Monoclinic Cu4CoSi2S7 from first principles

Cu4CoSi2S7 was built from Cu4MnSi2S7 (C2; itself a constructed crystal) by replacing Mn by Co.

Method
HSE06: hybrid DFT (our DFT code), gave the structure
G0W0@r2SCAN: many-body GW (VASP), at the HSE06 geometry

Computing times, on virtual CPUs of a shared AMD EPYC server
Method | k-points | One run
HSE06 (our DFT code) | 6×6×3 | 2.4 min on 8 CPUs
r2SCAN (our DFT code) | 6×6×3 | 2.9 min on 2 CPUs
TASK (VASP) | 6×6×3 | not given
mBJ (VASP) | 6×6×3 | not given
PBE0-1/3 (our DFT code) | 3×3×2 | 3.1 min on 2 CPUs
G0W0@r2SCAN (VASP) | 3×3×2 | not given
PBEsol+DMFT (w2dynamics) | 8×8×4 | not given
One run is the wall time to compute the 14-atom cell from scratch, at fixed geometry with those k-points, plus any analysis of its bands, orbitals and charges, which differs between methods. DMFT's k-points and times are for primitive cells, which can have fewer atoms, and one run covers its bands and all the iterations of its loop.

The G0W0@r2SCAN k-mesh misses a band edge, which was reached by a step of 0.19 eV along the r2SCAN bands. The formation energy's elemental references include the S8 molecule. Bulk Cu4CoSi2S7 was computed with parallel spins. At its relaxed geometry under PBEsol, the lower of two antiparallel starts ends about 20 meV per magnetic atom lower, so the moment, gap and stability given are not the ground state's. That test may not hold for HSE06, which finds much larger moments.

Structure
data_Cu4CoSi2S7
_symmetry_space_group_name_H-M 'C2'
_symmetry_Int_Tables_number 5
_cell_length_a 11.661
_cell_length_b 5.313
_cell_length_c 8.213
_cell_angle_alpha 90
_cell_angle_beta 98.34
_cell_angle_gamma 90
loop_
_atom_site_label
_atom_site_fract_x
_atom_site_fract_y
_atom_site_fract_z
Si1 0.4258 0.0205 0.2856
S1 0 0.2858 0.5
S2 0.0643 0.7441 0.2203
S3 0.3602 0.7686 0.0904
S4 0.2875 0.2337 0.3502
Co1 0 0.0099 0
Cu1 0.3592 0.496 0.5625
Cu2 0.2117 0.5021 0.1413

Stability
At 0 K, the machine-learned potential MACE-MPA-0 finds no imaginary vibration in a supercell of 56 atoms.

Properties
Band gap (eV): HSE06 gives 1.92, G0W0@r2SCAN gives 1.44
Formation energy (eV/atom): HSE06 gives −0.655
Spin moment per atom (μB): HSE06 gives 0.21
Volume per atom (Å³): HSE06 gives 17.98

PBE0-1/3 typically makes a semiconductor's gap 1.1 eV too wide. The hybrid PBE0-1/3 in our DFT code disagrees on the band gap, giving 3.52 eV. LDA in the program GPAW disagrees on the band gap, giving 0.00 eV. evGW@r2SCAN in the program VASP has no result, as its cycles of GW didn't settle. Dynamical mean-field theory (PBEsol+DMFT in w2dynamics; U = 7.3 eV and J = 0.88 eV on Co d; a static U of 3 eV on S p) describes the paramagnet at 600 K. Such results depend on U and J, and a gap is typically 0.6 eV off. The paramagnet is an insulator, whose states are 14% Co d just below the gap and 28% just above. It has a gap of about 1.9 eV and unscreened d moments of up to 2.8 μB.